Relaxed structures from a DFT study of an O vacancy holding one H in amorphous In-Ga oxide (In:Ga = 3:1)

They can include metastable forms and reference structures, such as a clean host or a free molecule. Learned potentials proposed many of the starting structures, and made any amorphous part.

A periodic cell (Ga18HIn54O107, charge +1), relaxed in r2SCAN:
180
Lattice="13.3577 0 0 0 13.3577 0 0 0 13.3577" pbc="T T T"
O 8.771 2.195 0.078
Ga 11.696 10.403 0.067
O 2.174 13.353 0.054
In 0.986 8.739 0.168
In 13.329 4.766 0.276
O 0.157 10.624 0.303
O 11.606 5.958 0.54
O 11.726 8.587 0.474
O 8.301 8.749 0.458
O 6.455 6.07 0.706
O 2.795 10.042 0.653
Ga 11.503 13.312 0.844
O 11.758 3.122 0.879
O 10.665 11.651 0.904
O 3.57 2.476 1.035
In 10.114 4.444 1.073
Ga 4.368 9.172 1.235
O 13.219 0.097 1.361
In 1.383 1.698 1.383
In 1.38 11.909 1.439
O 6.55 3.053 1.553
In 6.518 11.924 1.578
O 1.378 4.531 1.745
O 4.893 13.17 1.711
O 1.18 7.623 1.834
In 2.728 6.119 1.893
O 9.374 6.262 1.978
In 8.236 1.908 2.059
O 10.424 0.632 2.207
O 4.212 7.605 2.161
Ga 8.388 9.034 2.215
O 5.477 10.237 2.174
Ga 4.866 3.071 2.265
In 11.419 7.199 2.251
O 7.787 13.335 2.51
O 8.05 10.753 2.728
O 9.533 3.368 2.834
O 4.388 4.8 2.767
In 5.893 6.387 2.782
O 2.229 0.283 2.856
In 11.475 2.3 2.926
In 9.7 12.086 2.916
O 0.18 2.335 3.143
O 9.876 8.505 3.204
O 0.898 10.773 3.211
O 7.154 8.097 3.337
O 12.078 5.37 3.402
In 1.091 8.679 3.536
In 4.203 0.206 3.631
In 0.599 4.353 3.713
O 11.2 10.958 3.76
O 4.939 2.151 3.896
O 1.952 5.997 4.022
O 12.486 8.059 3.968
In 8.78 6.845 4.136
In 6.31 10.134 4.098
O 7.41 5.3 4.211
Ga 12.902 11.391 4.308
Ga 7.327 0.074 4.363
O 5.824 12.379 4.398
O 7.569 1.915 4.504
O 12.892 13.174 4.505
In 1.284 1.02 4.603
O 2.116 3.147 4.823
In 3.484 4.819 4.774
O 4.375 9.939 4.824
O 10.809 2.239 4.91
O 4.878 6.562 4.88
O 8.82 12.545 4.876
In 9.046 3.452 5.018
In 10.936 9.246 4.962
In 12.267 6.303 5.308
O 1.984 8.687 5.294
Ga 6.078 2.593 5.524
O 3.118 13.31 5.539
O 10.385 7.211 5.57
In 3.901 8.12 5.799
O 7.556 10.092 5.761
O 12.772 10.327 5.891
In 11.761 0.762 5.985
O 4.917 3.981 6.019
O 13.099 4.502 6.004
In 3.891 11.367 6.148
In 6.352 5.632 6.159
Ga 8.874 11.429 6.338
O 10.169 4.683 6.352
O 7.806 7.139 6.431
O 0.405 1.441 6.47
O 7.471 3.746 6.532
O 5.753 1.192 6.675
O 10.07 10.051 6.672
In 1.369 3.27 6.839
O 10.569 12.653 6.865
O 13.283 7.29 7.039
Ga 7.164 8.813 7.022
In 0.95 9.304 6.969
O 2.449 5.131 7.073
O 5.331 8.864 7.203
In 3.769 0.803 7.437
In 9.48 6.316 7.449
O 2.242 10.894 7.363
In 11.685 3.819 7.481
O 4.989 12.305 7.623
Ga 1.544 6.549 7.716
O 2.713 7.961 7.707
O 11.195 1.823 7.804
In 11.635 11.017 7.756
O 3.029 2.604 7.949
O 5.227 6.142 7.94
O 7.918 12.084 7.858
Ga 6.687 0.182 7.969
In 4.194 4.348 8.112
O 13.187 12.509 8.117
O 8.124 1.409 8.241
In 9.784 0.296 8.542
O 0.108 3.131 8.58
In 7.708 3.4 8.735
O 10.285 7.716 8.705
O 7.783 9.002 8.717
Ga 1.457 11.879 8.693
O 13.025 9.644 8.757
In 4.53 7.991 8.94
In 12.9 1.065 8.963
O 5.669 3.304 9.044
O 11.734 5.254 9.111
In 12.293 7.464 9.084
O 2.751 13.163 9.108
O 8.873 5.077 9.169
O 9.995 11.377 9.27
Ga 8.219 10.673 9.414
O 0.888 6.517 9.466
In 4.68 11.796 9.629
O 5.879 0.34 9.695
O 4.081 9.83 9.887
O 11.257 0.218 10.019
In 0.308 4.509 10.072
In 8.933 7.902 10.289
O 6.645 11.149 10.325
O 1.182 11.416 10.487
In 5.416 2.214 10.748
O 4.102 6.968 10.679
Ga 13.342 9.985 10.705
In 10.302 4.772 10.806
O 0.368 1.239 10.859
O 7.68 2.701 10.894
O 2.204 4.603 10.867
Ga 10.568 12.111 10.889
O 12.357 8.392 10.986
O 10.552 2.679 11.069
O 8.804 9.821 11.078
In 2.078 0.089 11.234
In 2.132 6.707 11.328
O 9.029 13.246 11.347
O 1.663 8.917 11.537
In 6.961 12.848 11.517
O 3.495 1.766 11.565
O 10.22 6.772 11.618
O 7.231 7.394 11.568
O 11.782 10.969 11.633
O 3.916 12.167 11.627
Ga 9.107 1.748 11.673
O 12.396 4.387 11.695
In 3.414 10.094 11.85
O 5.254 4.109 12.061
In 12.388 2.25 12.167
In 7.042 9.55 12.228
In 5.236 6.44 12.36
Ga 11.869 7.275 12.439
O 6.089 1.103 12.495
In 3.071 3.677 12.547
O 0.407 6.705 12.635
H 11.352 0.626 12.737
O 8.854 4.779 12.751
O 5.029 8.895 12.825
In 7.083 3.551 12.933
O 6.95 11.467 13.04
O 0.964 2.871 13.057
O 3.246 5.871 13.154
In 4.215 0.588 13.303
In 8.362 6.734 13.347

A periodic cell (Ga18HIn54O107, charge +1), relaxed in HSE06:
180
Lattice="13.3577 0 0 0 13.3577 0 0 0 13.3577" pbc="T T T"
O 2.222 13.318 0.04
O 8.755 2.243 0.121
In 8.33 6.733 0.068
In 1.045 8.712 0.096
Ga 11.682 10.366 0.051
O 0.156 10.56 0.171
In 13.32 4.759 0.267
O 11.651 8.566 0.472
O 8.319 8.743 0.498
O 11.601 5.944 0.564
O 6.427 6.094 0.727
O 2.82 10.114 0.671
O 11.743 3.126 0.901
O 10.696 11.629 0.905
Ga 11.554 13.268 0.862
O 3.572 2.483 1.042
In 10.111 4.437 1.096
Ga 4.374 9.213 1.252
In 1.418 11.803 1.347
O 13.281 13.353 1.342
In 1.382 1.616 1.375
O 6.522 3.086 1.547
In 6.54 11.943 1.569
O 1.374 4.583 1.714
O 4.936 13.201 1.71
O 1.222 7.668 1.8
In 2.73 6.145 1.882
O 9.376 6.244 2.015
In 8.182 1.963 2.086
O 10.503 0.596 2.221
O 4.204 7.636 2.155
O 5.471 10.284 2.197
Ga 4.847 3.109 2.278
In 11.396 7.185 2.257
Ga 8.38 9.065 2.25
O 7.819 0.011 2.481
O 8.056 10.791 2.716
O 4.357 4.827 2.78
In 5.859 6.429 2.803
O 2.268 0.309 2.863
In 11.474 2.296 2.924
O 9.527 3.357 2.876
In 9.72 12.094 2.908
O 0.183 2.327 3.11
O 0.872 10.738 3.143
O 9.86 8.495 3.222
O 7.136 8.148 3.349
O 12.098 5.356 3.422
In 1.081 8.659 3.523
In 4.225 0.221 3.624
In 0.612 4.354 3.658
O 11.2 10.946 3.74
O 4.958 2.158 3.886
O 1.92 6.018 4.005
O 12.478 8.04 3.954
In 8.749 6.855 4.142
In 6.278 10.174 4.111
O 7.297 5.406 4.165
Ga 7.348 0.073 4.327
Ga 12.906 11.381 4.256
O 5.842 12.405 4.367
O 7.576 1.907 4.515
O 12.944 13.149 4.524
In 1.301 1.039 4.575
O 2.091 3.198 4.811
In 3.452 4.863 4.78
O 10.844 2.194 4.908
O 4.813 6.594 4.901
In 10.937 9.239 4.944
O 4.366 9.979 4.876
O 8.821 12.532 4.85
In 9.1 3.353 5.092
In 12.277 6.296 5.307
O 1.965 8.724 5.284
Ga 6.071 2.6 5.518
O 3.121 13.328 5.534
O 10.389 7.185 5.558
In 3.875 8.158 5.816
O 7.518 10.084 5.761
O 12.755 10.326 5.856
In 11.835 0.757 5.993
O 4.91 3.997 5.984
O 13.092 4.534 6.072
In 6.328 5.652 6.123
In 3.786 11.392 6.157
Ga 8.817 11.42 6.305
O 0.444 1.461 6.428
O 10.163 4.644 6.39
O 7.818 7.12 6.435
O 7.467 3.756 6.493
O 10.048 10.075 6.622
O 5.732 1.217 6.69
In 1.366 3.282 6.836
O 10.579 12.685 6.825
Ga 7.164 8.791 7.02
In 0.899 9.296 6.95
O 2.448 5.132 7.09
O 13.286 7.307 7.063
O 5.344 8.8 7.209
In 3.75 0.798 7.448
In 9.486 6.303 7.443
O 2.162 10.889 7.369
In 11.706 3.828 7.515
O 4.918 12.31 7.611
Ga 1.545 6.551 7.728
O 2.711 7.961 7.705
In 11.595 11.047 7.685
O 11.222 1.833 7.788
O 7.903 12.142 7.8
O 3.039 2.609 7.915
O 5.254 6.103 7.927
Ga 6.685 0.228 7.969
In 4.22 4.327 8.069
O 13.137 12.537 8.147
O 8.124 1.452 8.254
In 9.772 0.319 8.463
O 0.127 3.102 8.608
In 7.695 3.429 8.745
O 10.3 7.669 8.723
O 7.825 8.996 8.696
O 12.887 9.677 8.714
Ga 1.404 11.882 8.706
In 4.538 7.939 8.936
In 12.861 1.071 9.022
O 5.673 3.314 9.066
O 11.762 5.237 9.135
In 12.306 7.459 9.125
O 2.686 13.166 9.109
O 8.899 5.056 9.168
O 9.945 11.427 9.259
Ga 8.223 10.653 9.414
O 0.896 6.495 9.475
In 4.704 11.765 9.597
O 5.861 0.351 9.678
O 4.182 9.79 9.873
O 11.166 0.276 10.007
In 0.325 4.501 10.078
In 8.947 7.877 10.303
O 6.676 11.19 10.285
O 1.116 11.336 10.471
O 4.188 6.858 10.647
Ga 13.079 10.144 10.616
In 5.428 2.217 10.762
In 10.339 4.765 10.802
O 0.342 1.163 10.905
O 7.676 2.719 10.924
O 2.188 4.568 10.92
Ga 10.471 12.188 10.886
O 12.461 8.442 11.013
O 10.545 2.698 11.144
O 8.791 9.792 11.072
In 2.113 0.091 11.229
In 2.202 6.646 11.342
O 10.321 6.754 11.547
In 6.94 12.838 11.514
O 8.995 13.27 11.45
O 3.508 1.767 11.581
O 7.285 7.38 11.605
O 1.976 8.712 11.64
O 11.657 11.012 11.616
O 3.902 12.129 11.555
Ga 9.09 1.773 11.718
O 12.43 4.343 11.699
In 3.517 10.056 11.835
O 5.269 4.091 12.081
In 12.396 2.238 12.2
In 7.085 9.526 12.274
In 5.254 6.396 12.358
O 6.08 1.078 12.481
Ga 11.896 7.27 12.453
In 3.072 3.661 12.584
O 0.387 6.681 12.619
H 11.388 0.619 12.762
O 8.855 4.822 12.794
In 7.096 3.584 12.942
O 5.079 8.918 12.861
O 6.925 11.453 13.03
O 0.955 2.829 13.102
O 3.28 5.833 13.165
In 4.227 0.623 13.33

A periodic cell (Ga18HIn54O107, charge -1), relaxed in r2SCAN:
180
Lattice="13.3577 0 0 0 13.3577 0 0 0 13.3577" pbc="T T T"
O 8.649 2.298 0.09
O 2.19 13.272 0.124
In 13.21 4.6 0.162
In 1 8.677 0.174
O 11.616 8.604 0.348
O 11.561 5.976 0.51
O 8.184 8.741 0.496
O 2.808 10.05 0.595
O 6.498 5.984 0.666
O 0.122 10.46 0.668
O 10.701 11.64 0.793
Ga 11.486 13.317 0.87
O 3.487 2.433 1.094
O 11.694 3.225 1.089
In 10.088 4.513 1.192
Ga 4.378 9.178 1.185
In 1.301 1.592 1.41
O 13.188 13.314 1.442
O 1.409 4.417 1.499
In 1.407 11.851 1.513
O 6.484 3.074 1.621
In 6.515 11.926 1.572
O 4.887 13.171 1.661
In 2.693 6.136 1.855
O 1.208 7.662 1.892
In 8.17 1.914 2.045
O 9.354 6.335 2.015
O 4.23 7.613 2.127
In 11.417 7.295 2.181
Ga 8.341 9.05 2.239
O 5.443 10.252 2.186
O 10.41 0.596 2.272
Ga 4.795 3.024 2.299
O 7.772 13.345 2.532
O 4.384 4.804 2.713
In 5.893 6.39 2.735
O 8.027 10.772 2.746
O 2.198 0.216 2.878
O 9.441 3.351 2.907
In 9.698 12.059 2.91
In 11.399 2.291 3.002
O 0.128 2.267 3.158
O 9.853 8.563 3.21
O 12.101 5.481 3.26
O 7.12 8.097 3.35
O 1.005 10.871 3.428
In 0.56 4.316 3.514
In 1.088 8.785 3.539
In 4.194 0.178 3.588
O 11.218 10.957 3.737
O 4.928 2.101 3.913
O 1.909 5.917 3.877
O 12.478 8.158 3.934
In 8.787 6.873 4.127
In 6.25 10.167 4.134
O 7.439 5.295 4.216
Ga 7.35 0.047 4.394
Ga 12.87 11.407 4.391
O 5.824 12.383 4.384
In 1.25 0.967 4.601
O 7.535 1.89 4.582
O 2.166 3.125 4.62
O 12.81 13.182 4.648
In 3.492 4.861 4.694
O 4.291 9.955 4.846
O 4.869 6.585 4.852
O 8.891 12.587 4.902
O 10.77 2.282 5.013
In 10.884 9.285 4.99
In 8.958 3.469 5.05
In 12.363 6.353 5.177
O 1.927 8.521 5.322
O 3.111 0.021 5.506
O 10.441 7.19 5.524
Ga 6.035 2.539 5.559
O 13.059 4.448 5.682
O 7.536 10.166 5.749
In 3.894 8.124 5.834
O 4.937 3.995 5.923
O 12.682 10.327 5.956
In 11.581 0.734 6.084
In 6.38 5.666 6.112
In 3.67 11.402 6.096
O 10.102 4.644 6.398
O 7.833 7.199 6.366
O 0.409 1.474 6.456
Ga 8.875 11.581 6.467
In 1.438 3.41 6.553
O 7.427 3.773 6.593
O 9.996 10.095 6.685
O 5.789 1.158 6.773
O 2.567 5.247 6.855
O 13.306 7.158 7.013
Ga 7.204 8.888 7.012
In 0.87 9.238 6.957
O 10.519 12.691 7.123
O 5.366 8.797 7.201
O 1.966 10.981 7.21
In 11.712 3.779 7.348
In 9.509 6.36 7.383
In 3.757 0.821 7.507
Ga 1.595 6.505 7.724
O 3.016 2.689 7.781
O 2.712 7.975 7.761
O 4.512 12.231 7.75
O 7.767 12.172 7.833
O 5.312 6.099 7.928
In 11.526 10.923 7.933
O 11.444 1.763 7.981
In 4.246 4.337 7.989
Ga 6.951 0.451 8.093
O 0.256 3.536 8.204
O 8.399 1.585 8.384
In 0.139 1.256 8.572
O 10.299 7.743 8.648
O 7.823 9.044 8.709
O 13.004 9.44 8.709
O 2.112 0.253 8.812
In 7.681 3.54 8.799
Ga 1.542 11.868 8.751
O 13.045 12.333 8.8
In 4.569 7.901 8.946
O 5.619 3.223 8.998
In 12.272 7.268 9.017
In 10.006 0.302 9.144
O 11.62 5.174 9.07
O 8.701 5.372 9.214
O 0.947 6.32 9.45
O 10.076 11.465 9.377
Ga 8.511 10.578 9.608
In 5.037 11.635 9.62
O 5.888 0.357 9.658
O 4.35 9.711 9.951
In 0.262 4.317 10.092
In 8.782 7.676 10.152
O 1.595 10.93 10.319
O 0.302 2.186 10.404
O 6.903 11.107 10.414
O 11.57 0.4 10.585
O 4.042 6.77 10.594
Ga 0.224 9.619 10.576
In 5.377 2.282 10.809
O 10.24 2.78 10.849
In 10.23 4.847 10.783
Ga 12.875 12.491 10.815
O 12.458 8.131 10.9
O 8.788 0.289 10.997
O 7.458 3.067 10.974
O 8.885 9.515 11.125
O 1.892 4.52 11.353
In 2.089 6.598 11.376
In 1.535 0.783 11.534
O 12.389 10.82 11.526
O 3.399 1.824 11.632
O 10.142 6.794 11.609
O 7.141 7.328 11.557
O 1.748 8.747 11.577
O 4.322 12.06 11.636
In 6.983 12.872 11.559
Ga 8.803 1.976 11.651
O 12.211 4.346 11.679
In 3.351 10.182 11.742
In 12.043 2.129 11.811
O 5.153 4.135 12.117
In 7.068 9.576 12.195
In 5.221 6.577 12.341
Ga 11.847 7.222 12.415
O 6.029 1.113 12.482
O 0.393 6.674 12.737
In 3.154 3.744 12.776
O 8.876 4.822 12.833
O 5.057 8.877 12.799
H 11.132 0.885 12.995
O 0.597 2.37 12.985
In 4.187 0.374 13.146
In 6.989 3.834 13.086
O 7.153 11.487 13.086
O 3.313 5.995 13.194
In 8.419 6.792 13.288
Ga 11.776 10.426 13.304

A periodic cell (Ga18HIn54O107, charge -1), relaxed in HSE06:
180
Lattice="13.3577 0 0 0 13.3577 0 0 0 13.3577" pbc="T T T"
O 8.587 2.279 0.107
O 2.204 13.268 0.148
In 13.173 4.605 0.19
In 1.026 8.679 0.169
O 11.625 8.608 0.35
O 11.549 5.991 0.528
O 8.208 8.731 0.499
O 2.835 10.034 0.549
O 0.15 10.465 0.608
O 6.476 6.005 0.658
O 10.731 11.639 0.771
Ga 11.508 13.31 0.864
O 3.432 2.49 1.116
O 11.666 3.255 1.137
Ga 4.397 9.19 1.177
In 10.079 4.537 1.259
In 1.317 1.593 1.417
O 13.207 13.318 1.438
O 1.36 4.462 1.515
In 1.389 11.851 1.505
O 6.438 3.102 1.614
In 6.525 11.947 1.568
O 4.894 13.183 1.632
In 2.69 6.137 1.855
O 1.26 7.699 1.89
In 8.109 1.963 2.064
O 9.356 6.348 2.054
O 4.243 7.615 2.103
In 11.396 7.302 2.193
Ga 8.344 9.075 2.237
O 5.438 10.283 2.186
O 10.456 0.567 2.279
Ga 4.753 3.056 2.306
O 7.784 0.02 2.514
O 4.355 4.829 2.735
In 5.882 6.409 2.742
O 8.042 10.805 2.714
O 2.205 0.222 2.888
In 9.715 12.066 2.908
In 11.399 2.269 2.999
O 9.419 3.337 2.96
O 0.129 2.272 3.159
O 9.845 8.576 3.218
O 12.098 5.49 3.274
O 7.11 8.157 3.341
O 0.98 10.841 3.388
In 0.55 4.326 3.516
In 4.202 0.18 3.559
In 1.072 8.76 3.556
O 11.219 10.961 3.743
O 4.929 2.097 3.896
O 1.886 5.93 3.875
O 12.465 8.144 3.938
O 7.305 5.419 4.148
In 8.746 6.899 4.127
In 6.247 10.181 4.129
O 5.833 12.394 4.34
Ga 7.362 0.038 4.368
Ga 12.877 11.394 4.384
In 1.262 0.983 4.597
O 7.531 1.874 4.594
O 2.154 3.154 4.623
In 3.466 4.9 4.708
O 12.862 13.158 4.687
O 4.807 6.614 4.885
O 4.315 9.98 4.895
O 8.887 12.569 4.886
O 10.793 2.213 5.004
In 10.882 9.283 4.984
In 9.015 3.353 5.129
In 12.328 6.34 5.186
O 1.928 8.566 5.329
O 3.125 0.02 5.49
Ga 6.023 2.543 5.541
O 10.411 7.176 5.514
O 13.048 4.459 5.707
O 7.526 10.152 5.75
O 4.933 4.003 5.899
In 3.883 8.158 5.86
O 12.679 10.313 5.944
In 11.641 0.722 6.107
In 6.346 5.682 6.087
In 3.634 11.416 6.106
O 10.127 4.608 6.417
O 7.823 7.177 6.38
O 0.428 1.488 6.452
O 7.434 3.791 6.549
Ga 8.87 11.578 6.455
In 1.442 3.418 6.552
O 10.01 10.112 6.666
O 5.782 1.18 6.779
O 2.562 5.24 6.872
O 13.304 7.153 7.017
Ga 7.204 8.877 7.017
In 0.85 9.234 6.96
O 10.533 12.707 7.121
O 5.376 8.759 7.227
O 1.945 10.971 7.21
In 11.748 3.787 7.385
In 9.483 6.319 7.374
In 3.755 0.812 7.486
O 3.034 2.679 7.745
Ga 1.591 6.502 7.731
O 2.709 7.967 7.762
O 4.488 12.226 7.76
O 7.763 12.192 7.797
O 5.306 6.07 7.935
In 11.522 10.938 7.923
O 11.481 1.773 7.981
In 4.263 4.309 7.966
Ga 6.952 0.46 8.084
O 0.293 3.536 8.22
O 8.404 1.593 8.376
In 0.174 1.27 8.575
O 10.292 7.668 8.652
O 7.861 9.035 8.7
O 12.975 9.436 8.696
Ga 1.53 11.866 8.747
O 2.101 0.246 8.761
In 7.67 3.529 8.805
O 13.038 12.336 8.799
O 5.621 3.217 9.013
In 12.274 7.257 9.018
In 4.556 7.879 8.95
In 10.011 0.301 9.137
O 11.657 5.159 9.089
O 8.726 5.314 9.2
O 10.061 11.469 9.35
O 0.949 6.316 9.456
Ga 8.516 10.565 9.606
In 5.048 11.627 9.616
O 5.907 0.343 9.651
O 4.369 9.701 9.941
In 0.294 4.31 10.109
In 8.805 7.68 10.168
O 1.593 10.896 10.288
O 0.31 2.185 10.408
O 6.914 11.108 10.403
O 11.561 0.405 10.579
O 4.046 6.802 10.627
Ga 0.209 9.615 10.563
In 5.385 2.265 10.817
In 10.268 4.846 10.764
Ga 12.87 12.5 10.804
O 10.246 2.803 10.909
O 12.451 8.122 10.893
O 8.801 0.314 10.989
O 7.458 3.064 10.982
O 8.89 9.515 11.125
O 1.942 4.515 11.325
In 2.091 6.587 11.391
O 12.383 10.823 11.5
In 7.024 12.865 11.539
In 1.512 0.78 11.577
O 3.395 1.793 11.647
O 10.15 6.763 11.607
O 7.167 7.325 11.558
O 1.739 8.732 11.569
O 4.285 12.028 11.602
Ga 8.8 1.989 11.673
O 12.243 4.342 11.687
In 3.342 10.155 11.707
In 12.054 2.124 11.796
O 5.158 4.097 12.115
In 7.094 9.575 12.21
O 6.014 1.059 12.448
In 5.218 6.621 12.363
Ga 11.853 7.224 12.424
O 0.392 6.677 12.743
In 3.175 3.733 12.759
O 5.1 8.873 12.803
O 8.863 4.82 12.916
H 11.14 0.905 13.001
O 0.573 2.354 13.004
In 4.191 0.297 13.096
In 6.98 3.846 13.089
O 7.125 11.489 13.075
O 3.318 5.981 13.198
In 8.398 6.783 13.299
Ga 11.792 10.421 13.281

A periodic cell (Ga18HIn54O107, charge +1), relaxed in r2SCAN:
180
Lattice="13.3577 0 0 0 13.3577 0 0 0 13.3577" pbc="T T T"
O 1.983 0.034 0.144
O 8.772 2.228 0.068
H 8.531 12.973 0.132
In 13.289 4.648 0.223
In 0.905 8.772 0.236
Ga 11.825 10.514 0.163
Ga 10.046 13.133 0.43
O 11.62 5.939 0.533
O 11.935 8.612 0.457
O 8.234 8.745 0.483
O 0.238 10.739 0.617
O 6.479 5.991 0.689
O 2.868 10.043 0.723
O 11.708 3.053 0.825
O 3.624 2.424 1.042
O 10.5 11.398 1.015
In 10.109 4.436 1.079
Ga 4.422 9.097 1.268
In 1.555 1.875 1.416
O 6.54 3.088 1.565
In 1.816 11.779 1.562
In 6.459 11.876 1.574
O 1.369 4.373 1.716
O 4.577 12.831 1.693
O 1.252 7.616 1.841
In 2.705 6.036 1.875
O 9.401 6.275 1.979
In 8.162 1.874 2.051
O 4.227 7.517 2.146
O 10.184 0.512 2.17
In 11.459 7.204 2.24
Ga 8.412 9.059 2.227
O 5.536 10.138 2.218
Ga 4.876 3.063 2.294
O 7.45 0.044 2.555
In 11.399 2.133 2.766
O 9.497 3.324 2.8
O 4.37 4.773 2.786
In 5.913 6.354 2.796
O 8.052 10.78 2.761
O 2.171 0.256 2.851
O 0.126 2.181 3.029
In 9.785 11.954 3.056
O 9.916 8.529 3.203
O 12.077 5.377 3.369
O 7.191 8.093 3.355
O 1.117 10.746 3.369
In 4.198 0.168 3.634
In 1.18 8.608 3.586
In 0.518 4.255 3.672
O 11.332 10.889 3.813
O 4.958 2.087 3.88
O 1.883 5.911 3.955
O 12.538 8.05 3.967
In 8.814 6.836 4.113
In 6.348 10.085 4.147
O 7.389 5.331 4.187
Ga 7.278 0.047 4.414
Ga 13.03 11.329 4.376
O 5.767 12.33 4.515
O 12.888 13.127 4.479
In 1.271 0.966 4.629
O 7.576 1.894 4.561
O 2.068 3.086 4.745
O 10.81 2.148 4.773
In 3.442 4.832 4.78
O 4.856 6.551 4.894
O 4.404 9.88 4.871
O 8.815 12.542 4.894
In 9.077 3.391 5.002
In 10.995 9.211 5.023
In 12.325 6.298 5.282
O 2.003 8.482 5.372
O 3.126 13.304 5.545
Ga 6.098 2.593 5.561
O 10.417 7.183 5.559
O 7.587 10.128 5.821
In 11.7 0.727 5.947
O 13.08 4.446 5.92
In 3.958 8.102 5.906
O 12.835 10.284 5.943
O 4.898 3.965 5.988
In 6.352 5.641 6.15
In 4.022 11.387 6.151
O 10.157 4.652 6.315
Ga 8.931 11.461 6.407
O 0.376 1.412 6.484
O 7.46 3.775 6.523
O 7.81 7.152 6.456
O 5.78 1.18 6.697
O 10.124 10.061 6.713
In 1.366 3.274 6.771
O 10.566 12.649 6.931
O 2.458 5.136 6.998
O 13.304 7.245 7.045
In 1.013 9.288 7.004
Ga 7.23 8.843 7.088
O 5.391 8.863 7.29
In 9.486 6.294 7.432
O 2.358 10.851 7.356
In 3.81 0.792 7.461
In 11.678 3.822 7.466
O 11.195 1.836 7.718
Ga 1.572 6.533 7.731
O 5.062 12.301 7.673
O 2.74 7.948 7.801
In 11.671 11.032 7.842
O 3.004 2.59 7.887
O 5.205 6.129 7.937
O 8.023 12.127 7.949
Ga 6.735 0.199 8.028
In 4.181 4.325 8.091
O 13.296 12.449 8.058
O 8.139 1.466 8.242
O 0.134 3.182 8.502
In 9.786 0.33 8.663
In 7.665 3.437 8.736
O 10.303 7.686 8.692
Ga 1.55 11.832 8.682
In 13.053 1.081 8.759
O 7.897 9.08 8.751
O 13.078 9.606 8.77
O 5.621 3.251 9.035
In 4.558 7.985 9.002
O 11.732 5.235 9.098
In 12.309 7.425 9.062
O 2.811 13.143 9.116
O 8.85 5.104 9.156
O 0.902 6.467 9.47
Ga 8.382 10.726 9.53
O 10.171 11.439 9.463
O 5.897 0.344 9.744
In 4.737 11.814 9.694
O 11.464 0.315 9.869
O 4.151 9.841 9.966
In 0.316 4.449 10.081
In 8.957 7.897 10.284
O 6.727 11.164 10.343
O 1.234 11.382 10.47
O 0.445 1.309 10.718
O 4.069 6.968 10.715
Ga 0.025 9.934 10.703
In 5.433 2.203 10.799
O 2.229 4.573 10.825
In 10.307 4.786 10.781
O 7.58 2.837 10.933
O 8.977 0.09 10.965
O 10.473 2.705 10.955
O 12.404 8.317 10.959
Ga 10.988 12.359 11.01
In 2.019 0.073 11.24
O 8.832 9.774 11.156
In 2.104 6.673 11.349
O 3.493 1.71 11.595
Ga 9.014 1.852 11.612
O 10.234 6.776 11.632
O 7.218 7.379 11.557
O 1.636 8.933 11.636
In 7.054 12.85 11.562
O 12.375 4.276 11.666
O 11.978 10.919 11.685
O 3.823 12.174 11.698
In 3.418 10.074 11.893
In 12.288 2.066 12.042
O 5.213 4.1 12.068
In 7.015 9.523 12.197
In 5.211 6.447 12.39
Ga 11.91 7.252 12.429
In 3.073 3.643 12.494
O 11.312 0.204 12.564
O 6.074 1.044 12.554
O 0.419 6.62 12.645
O 8.87 4.804 12.757
O 5.001 8.803 12.844
O 0.945 2.787 13.001
In 7.061 3.678 12.98
O 6.641 11.404 12.998
O 3.227 5.809 13.161
In 4.183 0.48 13.28
In 8.377 6.753 13.337
